Relaxed structures from a DFT study of SiH3SiH2 adsorbed on Rh(111) precovered with 1.9 acac per nm²

They can include metastable forms and reference structures, such as a clean host or a free molecule. Learned potentials proposed many of the starting structures, and made any amorphous part.

A slab (C15H26O6Rh100Si2), relaxed in rev-vdW-DF2 with the first 50 atoms held:
149
Lattice="13.4753 0 0 -6.7377 11.67 0 0 0 25" pbc="T T F"
Rh 0 1.556 6
Rh 2.695 1.556 6
Rh 5.39 1.556 6
Rh 8.085 1.556 6
Rh 10.78 1.556 6
Rh -1.347 3.89 6
Rh 1.348 3.89 6
Rh 4.043 3.89 6
Rh 6.738 3.89 6
Rh 9.433 3.89 6
Rh -2.695 6.224 6
Rh 0 6.224 6
Rh 2.695 6.224 6
Rh 5.39 6.224 6
Rh 8.085 6.224 6
Rh -4.043 8.558 6
Rh -1.347 8.558 6
Rh 1.348 8.558 6
Rh 4.043 8.558 6
Rh 6.738 8.558 6
Rh -5.39 10.892 6
Rh -2.695 10.892 6
Rh 0 10.892 6
Rh 2.695 10.892 6
Rh 5.39 10.892 6
Rh 1.348 0.778 8.2
Rh 4.043 0.778 8.2
Rh 6.738 0.778 8.2
Rh 9.433 0.778 8.2
Rh 12.128 0.778 8.2
Rh 0 3.112 8.2
Rh 2.695 3.112 8.2
Rh 5.39 3.112 8.2
Rh 8.085 3.112 8.2
Rh 10.78 3.112 8.2
Rh -1.347 5.446 8.2
Rh 1.348 5.446 8.2
Rh 4.043 5.446 8.2
Rh 6.738 5.446 8.2
Rh 9.433 5.446 8.2
Rh -2.695 7.78 8.2
Rh 0 7.78 8.2
Rh 2.695 7.78 8.2
Rh 5.39 7.78 8.2
Rh 8.085 7.78 8.2
Rh -4.043 10.114 8.2
Rh -1.347 10.114 8.2
Rh 1.348 10.114 8.2
Rh 4.043 10.114 8.2
Rh 6.738 10.114 8.2
Rh 12.12 2.335 10.348
Rh 0.003 4.667 10.348
Rh -0.002 0.008 10.366
Rh 2.696 0.015 10.379
Rh 5.403 0.006 10.392
Rh 8.086 0.01 10.367
Rh 10.777 0.029 10.368
Rh 1.344 2.339 10.352
Rh 4.031 2.326 10.387
Rh 6.738 2.322 10.367
Rh -2.689 4.665 10.371
Rh 2.678 4.667 10.399
Rh 5.376 4.666 10.351
Rh 8.08 4.657 10.357
Rh -4.035 7.005 10.353
Rh -1.348 7.022 10.368
Rh 1.354 7.006 10.362
Rh 4.04 6.998 10.374
Rh 6.757 6.999 10.395
Rh -5.375 9.323 10.404
Rh -2.696 9.342 10.372
Rh -0.005 9.338 10.392
Rh 2.697 9.332 10.358
Rh 5.395 9.329 10.371
Rh 9.439 2.355 10.455
Rh -1.353 3.924 12.504
Rh 4.014 3.913 12.507
Rh 0.004 6.211 12.503
Rh 5.366 6.232 12.517
Rh 8.062 6.212 12.533
Rh 1.343 8.551 12.499
Rh -5.398 10.88 12.51
Rh -2.737 10.888 12.515
Rh 2.753 10.855 12.537
Rh 5.386 10.873 12.493
Rh -0.044 1.504 12.582
Rh 2.647 1.556 12.602
Rh 10.803 1.564 12.634
Rh 1.363 3.888 12.636
Rh 9.434 3.936 12.607
Rh 6.693 3.969 12.589
Rh -2.665 6.223 12.557
Rh 2.689 6.227 12.613
Rh -1.344 8.532 12.605
Rh 4.022 8.554 12.606
Rh 6.737 8.568 12.588
Rh -0.059 10.845 12.648
Rh 5.288 1.529 12.654
Rh 8.114 1.584 12.653
Rh -4.027 8.553 12.691
H 6.466 4.33 14.146
H 5.003 1.492 14.25
Si 6.701 2.417 14.266
O 8.953 5.391 14.284
H -0.207 10.725 14.268
Si 1.473 11.591 14.251
C 0.012 2.736 14.403
C -3.44 6.229 14.512
C -0.716 1.471 14.649
O 11.428 1.521 14.607
O 2.319 2.004 14.582
H -0.648 3.613 14.584
C 1.436 2.993 14.697
O 2.636 6.592 14.718
C -3.886 7.647 14.652
O 6.499 8.52 14.719
O -1.678 8.59 14.653
C 4.13 8.47 14.764
C 5.438 7.82 14.913
C -2.968 8.724 14.864
C 2.887 7.784 15.088
H 8.582 7.777 15.072
H 4.167 9.525 15.069
H -2.972 10.861 15.211
H 6.242 11.076 15.234
H -2.339 4.604 15.392
C -0.143 0.403 15.546
H 0.954 0.418 15.541
H 4.79 5.814 15.483
H 6.575 6.088 15.497
H -1.528 6.21 15.534
H 0.863 8.38 15.541
C -2.49 5.681 15.557
C -3.398 9.94 15.644
H 2.794 4.311 15.721
H 1.099 4.867 15.743
C 5.591 6.534 15.686
H -4.492 10.029 15.687
H 6.683 2.47 15.761
C 1.749 3.985 15.788
H 1.512 11.619 15.752
C 1.869 8.429 15.989
H 2.123 9.465 16.241
H 12.968 0.586 16.573
H -2.942 5.812 16.559
H -3.003 9.846 16.672
H 1.6 3.477 16.759
H 5.536 6.809 16.758
H 1.836 7.838 16.921

A slab (C15H26O6Rh100Si2), relaxed in rev-vdW-DF2 with the first 50 atoms held:
149
Lattice="13.4753 0 0 -6.7377 11.67 0 0 0 25" pbc="T T F"
Rh 0 1.556 6
Rh 2.695 1.556 6
Rh 5.39 1.556 6
Rh 8.085 1.556 6
Rh 10.78 1.556 6
Rh -1.347 3.89 6
Rh 1.348 3.89 6
Rh 4.043 3.89 6
Rh 6.738 3.89 6
Rh 9.433 3.89 6
Rh -2.695 6.224 6
Rh 0 6.224 6
Rh 2.695 6.224 6
Rh 5.39 6.224 6
Rh 8.085 6.224 6
Rh -4.043 8.558 6
Rh -1.347 8.558 6
Rh 1.348 8.558 6
Rh 4.043 8.558 6
Rh 6.738 8.558 6
Rh -5.39 10.892 6
Rh -2.695 10.892 6
Rh 0 10.892 6
Rh 2.695 10.892 6
Rh 5.39 10.892 6
Rh 1.348 0.778 8.2
Rh 4.043 0.778 8.2
Rh 6.738 0.778 8.2
Rh 9.433 0.778 8.2
Rh 12.128 0.778 8.2
Rh 0 3.112 8.2
Rh 2.695 3.112 8.2
Rh 5.39 3.112 8.2
Rh 8.085 3.112 8.2
Rh 10.78 3.112 8.2
Rh -1.347 5.446 8.2
Rh 1.348 5.446 8.2
Rh 4.043 5.446 8.2
Rh 6.738 5.446 8.2
Rh 9.433 5.446 8.2
Rh -2.695 7.78 8.2
Rh 0 7.78 8.2
Rh 2.695 7.78 8.2
Rh 5.39 7.78 8.2
Rh 8.085 7.78 8.2
Rh -4.043 10.114 8.2
Rh -1.347 10.114 8.2
Rh 1.348 10.114 8.2
Rh 4.043 10.114 8.2
Rh 6.738 10.114 8.2
Rh 6.74 2.325 10.335
Rh 8.081 9.336 10.343
Rh 2.698 0.003 10.378
Rh 8.082 0.007 10.396
Rh 13.467 0.001 10.37
Rh 1.347 2.34 10.372
Rh 4.04 2.335 10.35
Rh 9.455 2.331 10.417
Rh 12.133 2.322 10.389
Rh 8.096 4.642 10.378
Rh -2.695 4.67 10.367
Rh 0.007 4.681 10.358
Rh 2.702 4.669 10.361
Rh 5.412 4.661 10.373
Rh -1.363 6.999 10.386
Rh 1.35 7.006 10.37
Rh 4.039 6.994 10.373
Rh 6.734 6.991 10.356
Rh 9.435 6.996 10.355
Rh -2.709 9.342 10.411
Rh -0.016 9.35 10.385
Rh 2.7 9.335 10.359
Rh 5.407 9.326 10.422
Rh -1.344 11.663 10.372
Rh 4.05 11.658 10.376
Rh 2.697 1.56 12.501
Rh 8.092 1.575 12.54
Rh -1.354 3.915 12.503
Rh -0.044 6.242 12.54
Rh 5.401 6.21 12.517
Rh 8.064 6.21 12.532
Rh -1.37 8.545 12.515
Rh 4.071 8.54 12.536
Rh -4.062 8.612 12.549
Rh -5.404 10.912 12.512
Rh 2.692 10.893 12.514
Rh 10.807 1.548 12.598
Rh 0.013 1.58 12.57
Rh 5.344 1.555 12.555
Rh 6.716 3.849 12.592
Rh 1.278 3.876 12.616
Rh 4.083 3.873 12.555
Rh 9.443 3.91 12.558
Rh 6.755 8.544 12.596
Rh 1.34 8.559 12.609
Rh -2.702 10.901 12.606
Rh -2.714 6.232 12.719
Rh 2.713 6.259 12.674
Rh 5.37 10.864 12.685
Rh -0.045 10.925 12.786
H 1.349 10.033 13.57
H 0.952 3.883 14.205
O 7.22 2.495 14.258
Si 2.746 4.574 14.257
O 8.201 8.225 14.276
C 6.115 1.68 14.502
C 8.401 6.863 14.489
Si 1.758 7.323 14.511
O 11.058 1.154 14.626
O 0.485 1.356 14.613
O 9.602 4.159 14.575
O -2.403 10.929 14.641
C 6.537 0.261 14.696
C -3.619 6.55 14.663
C 5.96 10.997 14.745
C 4.617 11.571 14.824
C 10.339 5.21 14.852
C -1.115 10.843 14.903
C 0.406 0.138 14.986
H 7.509 0.171 15.199
H 6.394 6.528 15.214
H -3.044 7.348 15.152
H 6.034 9.991 15.169
H -1.369 4.069 15.316
H 0.647 6.65 15.288
H -1.078 8.735 15.347
H 2.592 10.976 15.268
H 5.045 3.322 15.39
H 7.53 5.174 15.522
C 7.429 6.268 15.486
H 4.236 1.732 15.581
C 5.205 2.25 15.569
H 2.619 7.882 15.615
H 3.806 9.693 15.578
C 3.612 10.772 15.619
C -1.925 4.938 15.703
H 2.396 0.132 15.796
H 2.764 4.503 15.757
H -1.258 5.807 15.773
C -0.725 9.683 15.783
H -5.15 10.202 15.802
H 0.359 9.624 15.946
C -5.296 11.283 15.939
H 7.642 6.684 16.49
H 5.689 2.127 16.556
H -2.278 4.672 16.715
H 3.682 11.108 16.669
H -1.227 9.812 16.759
H -5.651 11.456 16.972
